Relaxed structures from a DFT study of N at the Σ3 (112)[1-10] symmetric tilt grain boundary in fcc Ir

They can include metastable forms and reference structures, such as a clean host or a free molecule. Learned potentials proposed many of the starting structures, and made any amorphous part.

A slab (Ir128N), relaxed in r2SCAN with the first 16 atoms held:
129
Lattice="5.4376 6.6597 0 -5.4376 6.6597 0 0 0 37.24" pbc="T T F"
Ir -2.042 2.775 17.245
Ir 0.677 2.776 17.245
Ir -2.042 9.435 17.245
Ir 0.677 9.435 17.245
Ir -3.402 4.942 18.081
Ir -0.683 4.942 18.081
Ir 2.036 4.942 18.081
Ir -0.683 11.602 18.081
Ir -0.683 1.612 19.157
Ir -3.402 8.273 19.157
Ir -0.683 8.272 19.157
Ir 2.036 8.272 19.157
Ir -4.761 6.105 19.993
Ir -2.042 6.105 19.993
Ir 0.677 6.106 19.993
Ir 3.396 6.105 19.993
N 2.032 4.821 5.275
Ir 0.583 5.032 6.363
Ir 3.482 5.029 6.364
Ir -2.04 5.1 6.493
Ir 0.666 11.759 6.494
Ir -3.405 7.214 7.208
Ir -0.684 7.231 7.215
Ir 4.751 7.229 7.215
Ir 2.032 7.263 7.232
Ir -2.041 2.76 7.839
Ir 0.67 9.419 7.84
Ir 0.67 2.771 7.874
Ir -2.043 9.431 7.874
Ir -3.405 4.98 8.708
Ir -0.667 4.99 8.693
Ir 2.033 4.973 8.731
Ir -0.706 11.65 8.694
Ir -4.766 7.239 9.52
Ir -2.043 7.239 9.521
Ir 0.675 7.235 9.52
Ir 3.39 7.235 9.52
Ir -0.692 2.794 10.241
Ir 2.032 2.785 10.238
Ir -0.68 9.454 10.242
Ir 2.034 9.451 10.235
Ir 0.667 4.994 11.038
Ir 3.401 4.994 11.038
Ir -2.056 4.993 11.062
Ir 0.686 11.654 11.063
Ir -3.403 7.216 11.847
Ir -0.685 7.209 11.852
Ir 2.034 7.206 11.854
Ir 4.753 7.209 11.851
Ir -2.044 2.782 12.587
Ir 0.674 2.788 12.587
Ir -2.042 9.448 12.586
Ir 0.676 9.441 12.586
Ir -3.404 5.005 13.407
Ir -0.679 5.007 13.402
Ir 2.034 5.006 13.412
Ir -0.692 11.666 13.402
Ir -4.762 7.216 14.217
Ir -2.043 7.216 14.217
Ir 0.676 7.215 14.217
Ir 3.395 7.215 14.217
Ir -0.684 2.773 14.919
Ir 2.035 2.771 14.918
Ir -0.683 9.433 14.919
Ir 2.035 9.43 14.921
Ir -2.045 5.003 15.779
Ir 0.675 5.002 15.78
Ir 3.398 5.001 15.781
Ir 0.681 11.663 15.779
Ir -3.402 7.196 16.609
Ir -0.682 7.197 16.61
Ir 2.036 7.198 16.605
Ir 4.754 7.196 16.609
Ir -0.683 3.867 20.629
Ir 2.036 3.867 20.628
Ir -0.683 10.526 20.629
Ir 2.036 10.527 20.628
Ir 0.677 1.673 21.456
Ir -2.042 8.333 21.456
Ir 0.677 8.333 21.456
Ir 3.396 8.333 21.456
Ir -3.402 6.101 22.32
Ir -0.683 6.101 22.32
Ir 2.035 6.101 22.32
Ir 4.754 6.101 22.32
Ir -2.042 3.885 23.021
Ir 0.676 3.885 23.021
Ir -2.042 10.545 23.021
Ir 0.676 10.545 23.021
Ir -0.685 1.676 23.828
Ir -3.404 8.336 23.828
Ir -0.685 8.336 23.828
Ir 2.034 8.336 23.828
Ir -4.762 6.117 24.652
Ir -2.043 6.117 24.652
Ir 0.676 6.117 24.653
Ir 3.395 6.117 24.653
Ir -0.684 3.881 25.383
Ir 2.034 3.881 25.383
Ir -0.684 10.541 25.383
Ir 2.034 10.541 25.383
Ir 0.675 1.662 26.195
Ir -2.044 8.322 26.195
Ir 0.675 8.322 26.195
Ir 3.394 8.322 26.195
Ir -3.404 6.116 27.005
Ir -0.685 6.116 27.005
Ir 2.034 6.116 27.005
Ir 4.752 6.116 27.005
Ir -2.045 3.912 27.709
Ir 0.674 3.912 27.709
Ir -2.045 10.571 27.709
Ir 0.673 10.572 27.709
Ir -0.686 1.654 28.521
Ir -3.405 8.314 28.521
Ir -0.686 8.314 28.521
Ir 2.032 8.314 28.521
Ir -4.763 6.098 29.401
Ir -2.045 6.098 29.401
Ir 0.674 6.098 29.401
Ir 3.393 6.098 29.401
Ir -0.685 3.898 30.026
Ir 2.033 3.898 30.026
Ir -0.685 10.558 30.026
Ir 2.033 10.558 30.026
Ir 0.674 1.768 30.742
Ir -2.045 8.428 30.742
Ir 0.674 8.428 30.742
Ir 3.393 8.428 30.742

A slab (Ir128N), relaxed in r2SCAN with the first 16 atoms held:
129
Lattice="5.4376 6.6597 0 -5.4376 6.6597 0 0 0 37.24" pbc="T T F"
Ir -2.042 2.775 17.245
Ir 0.677 2.776 17.245
Ir -2.042 9.435 17.245
Ir 0.677 9.435 17.245
Ir -3.402 4.942 18.081
Ir -0.683 4.942 18.081
Ir 2.036 4.942 18.081
Ir -0.683 11.602 18.081
Ir -0.683 1.612 19.157
Ir -3.402 8.273 19.157
Ir -0.683 8.272 19.157
Ir 2.036 8.272 19.157
Ir -4.761 6.105 19.993
Ir -2.042 6.105 19.993
Ir 0.677 6.106 19.993
Ir 3.396 6.105 19.993
N -3.409 6.001 5.661
Ir -1.964 5.007 6.431
Ir 0.588 11.663 6.427
Ir 0.679 5.095 6.486
Ir 3.386 5.095 6.486
Ir -3.404 7.303 7.146
Ir 2.033 7.218 7.203
Ir -0.635 7.253 7.226
Ir 4.702 7.253 7.226
Ir -2.055 2.779 7.844
Ir 0.671 2.768 7.834
Ir -2.045 9.428 7.835
Ir 0.684 9.437 7.843
Ir -0.708 4.992 8.706
Ir 2.032 4.99 8.713
Ir -0.663 11.652 8.705
Ir -3.405 4.959 8.756
Ir -4.757 7.235 9.5
Ir -2.053 7.235 9.5
Ir 0.667 7.238 9.533
Ir 3.398 7.237 9.534
Ir -0.683 2.789 10.235
Ir 2.034 2.787 10.23
Ir -0.688 9.449 10.236
Ir 2.033 9.431 10.248
Ir -2.039 4.994 11.044
Ir 0.681 4.987 11.049
Ir 3.388 4.987 11.049
Ir 0.67 11.654 11.044
Ir -3.403 7.209 11.849
Ir 2.034 7.21 11.842
Ir 4.755 7.212 11.85
Ir -0.687 7.212 11.851
Ir -2.042 2.785 12.589
Ir 0.677 2.784 12.582
Ir -2.044 9.444 12.582
Ir 0.675 9.445 12.588
Ir -3.404 5.005 13.408
Ir -0.689 5.005 13.405
Ir 2.034 5.004 13.412
Ir -0.681 11.665 13.405
Ir -4.761 7.213 14.215
Ir -2.043 7.213 14.215
Ir 0.675 7.214 14.213
Ir 3.397 7.214 14.214
Ir -0.683 2.771 14.917
Ir 2.035 2.768 14.918
Ir -0.685 9.431 14.917
Ir 2.035 9.429 14.92
Ir -2.041 5.003 15.781
Ir 0.68 5.003 15.78
Ir 3.393 5.003 15.78
Ir 0.676 11.662 15.78
Ir -3.402 7.198 16.608
Ir -0.684 7.198 16.608
Ir 2.036 7.197 16.604
Ir 4.756 7.198 16.608
Ir -0.683 3.867 20.629
Ir 2.036 3.867 20.629
Ir -0.683 10.527 20.629
Ir 2.036 10.527 20.629
Ir 0.677 1.673 21.456
Ir -2.042 8.333 21.456
Ir 0.677 8.333 21.456
Ir 3.396 8.333 21.456
Ir -3.402 6.102 22.32
Ir -0.683 6.102 22.321
Ir 2.035 6.101 22.321
Ir 4.754 6.102 22.321
Ir -2.042 3.885 23.022
Ir 0.676 3.885 23.022
Ir -2.042 10.545 23.022
Ir 0.676 10.545 23.022
Ir -0.685 1.677 23.83
Ir -3.404 8.337 23.83
Ir -0.685 8.337 23.83
Ir 2.034 8.337 23.83
Ir -4.762 6.118 24.654
Ir -2.043 6.118 24.653
Ir 0.676 6.118 24.653
Ir 3.395 6.118 24.653
Ir -0.684 3.881 25.385
Ir 2.034 3.881 25.385
Ir -0.684 10.541 25.385
Ir 2.034 10.541 25.385
Ir 0.675 1.662 26.197
Ir -2.044 8.322 26.197
Ir 0.675 8.322 26.197
Ir 3.394 8.322 26.197
Ir -3.404 6.117 27.006
Ir -0.685 6.117 27.007
Ir 2.034 6.117 27.007
Ir 4.752 6.117 27.007
Ir -2.045 3.912 27.711
Ir 0.674 3.912 27.711
Ir -2.045 10.572 27.711
Ir 0.674 10.572 27.711
Ir -0.686 1.655 28.524
Ir -3.405 8.315 28.523
Ir -0.686 8.315 28.524
Ir 2.033 8.315 28.523
Ir -4.763 6.098 29.403
Ir -2.045 6.098 29.403
Ir 0.674 6.098 29.403
Ir 3.393 6.098 29.403
Ir -0.685 3.899 30.029
Ir 2.034 3.899 30.029
Ir -0.685 10.558 30.029
Ir 2.034 10.558 30.029
Ir 0.674 1.768 30.745
Ir -2.045 8.428 30.745
Ir 0.674 8.428 30.745
Ir 3.393 8.428 30.745

A slab (Ir128N), relaxed in r2SCAN with the first 16 atoms held:
129
Lattice="5.4376 6.6597 0 -5.4376 6.6597 0 0 0 37.24" pbc="T T F"
Ir -2.042 2.775 17.245
Ir 0.677 2.776 17.245
Ir -2.042 9.435 17.245
Ir 0.677 9.435 17.245
Ir -3.402 4.942 18.081
Ir -0.683 4.942 18.081
Ir 2.036 4.942 18.081
Ir -0.683 11.602 18.081
Ir -0.683 1.612 19.157
Ir -3.402 8.273 19.157
Ir -0.683 8.272 19.157
Ir 2.036 8.272 19.157
Ir -4.761 6.105 19.993
Ir -2.042 6.105 19.993
Ir 0.677 6.106 19.993
Ir 3.396 6.105 19.993
Ir -2.045 5.1 6.495
Ir 0.674 5.1 6.495
Ir 3.393 5.1 6.495
Ir 0.674 11.759 6.495
Ir -3.404 7.23 7.211
Ir -0.685 7.23 7.211
Ir 2.034 7.23 7.211
Ir 4.752 7.23 7.211
Ir -2.045 2.77 7.836
Ir 0.674 2.77 7.836
Ir -2.045 9.43 7.836
Ir 0.674 9.43 7.836
Ir -3.405 4.986 8.716
Ir -0.686 4.986 8.716
Ir 2.032 4.986 8.716
Ir -0.686 11.646 8.716
Ir -4.764 7.244 9.528
Ir -2.045 7.244 9.528
Ir 0.673 7.244 9.528
Ir 3.392 7.244 9.528
Ir -0.685 2.788 10.232
Ir 2.033 2.788 10.232
Ir -0.685 9.448 10.232
Ir 2.033 9.448 10.232
Ir -2.044 4.993 11.042
Ir 0.675 4.993 11.042
Ir 3.394 4.993 11.042
Ir 0.675 11.653 11.042
Ir -3.403 7.212 11.854
Ir -0.684 7.212 11.854
Ir 2.034 7.213 11.854
Ir 4.753 7.212 11.854
Ir -2.043 2.789 12.585
Ir 0.676 2.789 12.585
Ir -2.043 9.448 12.585
Ir 0.676 9.449 12.585
Ir -3.404 5.007 13.41
Ir -0.685 5.008 13.409
Ir 2.034 5.008 13.409
Ir -0.685 11.667 13.41
Ir -4.761 7.216 14.216
Ir -2.042 7.216 14.216
Ir 0.676 7.216 14.216
Ir 3.395 7.216 14.216
Ir -0.683 2.772 14.917
Ir 2.035 2.772 14.917
Ir -0.683 9.431 14.918
Ir 2.036 9.431 14.918
Ir -2.042 5.003 15.782
Ir 0.677 5.003 15.782
Ir 3.396 5.003 15.782
Ir 0.677 11.664 15.782
Ir -3.402 7.197 16.61
Ir -0.683 7.197 16.609
Ir 2.036 7.197 16.609
Ir 4.755 7.197 16.61
Ir -0.683 3.869 20.634
Ir 2.037 3.868 20.635
Ir -0.681 10.526 20.632
Ir 2.034 10.527 20.632
Ir 0.677 1.672 21.456
Ir -2.042 8.335 21.457
Ir 0.677 8.334 21.457
Ir 3.396 8.334 21.457
Ir -3.401 6.101 22.319
Ir -0.683 6.098 22.319
Ir 2.035 6.099 22.319
Ir 4.753 6.102 22.319
Ir -2.04 3.884 23.029
Ir 0.676 3.884 23.024
Ir -2.045 10.544 23.03
Ir 0.677 10.543 23.028
Ir -0.685 1.675 23.83
Ir -3.403 8.335 23.829
Ir -0.684 8.333 23.83
Ir 2.034 8.333 23.83
Ir -4.762 6.118 24.647
Ir -2.042 6.117 24.649
Ir 3.394 6.118 24.649
Ir 0.676 6.116 24.656
Ir -0.69 3.883 25.388
Ir 2.039 3.883 25.388
Ir -0.681 10.542 25.391
Ir 2.031 10.541 25.391
Ir 0.675 1.658 26.194
Ir -2.041 8.325 26.195
Ir 0.675 8.321 26.194
Ir 3.391 8.325 26.195
Ir -3.404 6.108 26.986
Ir -0.684 6.114 27.013
Ir 2.033 6.114 27.013
Ir 4.753 6.108 26.987
Ir -2.026 3.918 27.731
Ir 0.674 3.89 27.688
Ir -2.064 10.577 27.73
Ir 0.674 10.574 27.721
Ir -0.679 1.658 28.512
Ir -3.413 8.318 28.514
Ir -0.681 8.314 28.522
Ir 2.027 8.314 28.521
Ir -4.764 6.089 29.4
Ir -2.09 6.126 29.375
Ir 0.675 6.145 29.428
Ir 3.438 6.126 29.375
Ir -0.691 10.569 30.038
Ir 2.039 10.57 30.038
Ir -0.744 3.865 30.138
Ir 2.092 3.866 30.137
Ir 0.673 1.674 30.749
Ir -2.024 8.407 30.75
Ir 3.371 8.407 30.749
Ir 0.674 8.465 30.761
N 0.672 4.897 30.952

A slab (Ir128N), relaxed in r2SCAN with the first 16 atoms held:
129
Lattice="5.4376 6.6597 0 -5.4376 6.6597 0 0 0 37.24" pbc="T T F"
Ir -2.042 2.775 17.245
Ir 0.677 2.776 17.245
Ir -2.042 9.435 17.245
Ir 0.677 9.435 17.245
Ir -3.402 4.942 18.081
Ir -0.683 4.942 18.081
Ir 2.036 4.942 18.081
Ir -0.683 11.602 18.081
Ir -0.683 1.612 19.157
Ir -3.402 8.273 19.157
Ir -0.683 8.272 19.157
Ir 2.036 8.272 19.157
Ir -4.761 6.105 19.993
Ir -2.042 6.105 19.993
Ir 0.677 6.106 19.993
Ir 3.396 6.105 19.993
Ir -2.044 5.098 6.495
Ir 0.675 5.098 6.495
Ir 3.393 5.098 6.495
Ir 0.674 11.758 6.495
Ir -3.404 7.229 7.211
Ir -0.685 7.229 7.211
Ir 2.034 7.229 7.211
Ir 4.752 7.229 7.211
Ir -2.044 2.768 7.836
Ir 0.674 2.768 7.836
Ir -2.045 9.428 7.836
Ir 0.674 9.428 7.836
Ir -3.405 4.984 8.716
Ir -0.686 4.984 8.716
Ir 2.033 4.984 8.716
Ir -0.686 11.644 8.716
Ir -4.764 7.242 9.528
Ir -2.045 7.242 9.528
Ir 0.674 7.242 9.528
Ir 3.392 7.242 9.528
Ir -0.685 2.787 10.232
Ir 2.034 2.787 10.232
Ir -0.685 9.447 10.232
Ir 2.034 9.447 10.232
Ir -2.044 4.992 11.042
Ir 0.675 4.992 11.042
Ir 3.394 4.992 11.042
Ir 0.675 11.652 11.042
Ir -3.403 7.211 11.854
Ir -0.684 7.211 11.854
Ir 2.035 7.211 11.854
Ir 4.753 7.211 11.854
Ir -2.043 2.788 12.585
Ir 0.676 2.788 12.585
Ir -2.043 9.447 12.585
Ir 0.676 9.448 12.585
Ir -3.403 5.006 13.409
Ir -0.685 5.007 13.409
Ir 2.034 5.007 13.409
Ir -0.685 11.666 13.409
Ir -4.761 7.215 14.217
Ir -2.042 7.215 14.216
Ir 0.676 7.215 14.216
Ir 3.395 7.215 14.216
Ir -0.683 2.772 14.918
Ir 2.035 2.772 14.918
Ir -0.683 9.431 14.918
Ir 2.035 9.431 14.918
Ir -2.042 5.003 15.782
Ir 0.677 5.004 15.782
Ir 3.396 5.003 15.782
Ir 0.677 11.663 15.781
Ir -3.402 7.197 16.609
Ir -0.683 7.196 16.609
Ir 2.036 7.196 16.609
Ir 4.755 7.197 16.609
Ir -0.682 3.868 20.629
Ir 2.035 3.867 20.629
Ir -0.684 10.527 20.634
Ir 2.037 10.528 20.634
Ir 0.677 1.674 21.457
Ir -2.043 8.332 21.456
Ir 0.677 8.335 21.455
Ir 3.397 8.332 21.456
Ir -3.403 6.102 22.319
Ir -0.683 6.1 22.32
Ir 2.035 6.1 22.32
Ir 4.754 6.101 22.319
Ir -2.039 3.885 23.026
Ir 0.676 3.883 23.02
Ir -2.047 10.544 23.026
Ir 0.676 10.545 23.031
Ir -0.684 1.677 23.832
Ir -3.405 8.336 23.832
Ir -0.688 8.33 23.822
Ir 2.037 8.33 23.822
Ir -4.762 6.119 24.652
Ir -2.045 6.115 24.654
Ir 0.676 6.117 24.653
Ir 3.395 6.115 24.654
Ir -0.684 3.885 25.395
Ir 2.033 3.884 25.395
Ir -0.682 10.543 25.373
Ir 2.03 10.543 25.374
Ir 0.674 1.666 26.195
Ir -2.045 8.324 26.192
Ir 0.674 8.325 26.19
Ir 3.394 8.324 26.192
Ir -3.408 6.112 27.015
Ir -0.688 6.114 27.005
Ir 2.035 6.114 27.005
Ir 4.754 6.112 27.015
Ir -2.041 3.906 27.712
Ir 0.674 3.912 27.731
Ir -2.051 10.566 27.712
Ir 0.673 10.559 27.695
Ir -0.683 1.649 28.516
Ir -3.411 8.308 28.515
Ir -0.697 8.328 28.51
Ir 2.042 8.327 28.509
Ir -4.764 6.086 29.412
Ir -2.042 6.09 29.399
Ir 0.674 6.149 29.351
Ir 3.39 6.09 29.399
Ir -0.714 10.561 30.021
Ir 2.062 10.56 30.021
Ir -0.698 3.945 30.157
Ir 2.044 3.946 30.158
Ir 0.673 1.766 30.742
Ir -1.973 8.371 30.747
Ir 0.674 8.443 30.738
Ir 3.321 8.373 30.748
N 0.674 3.576 31.525
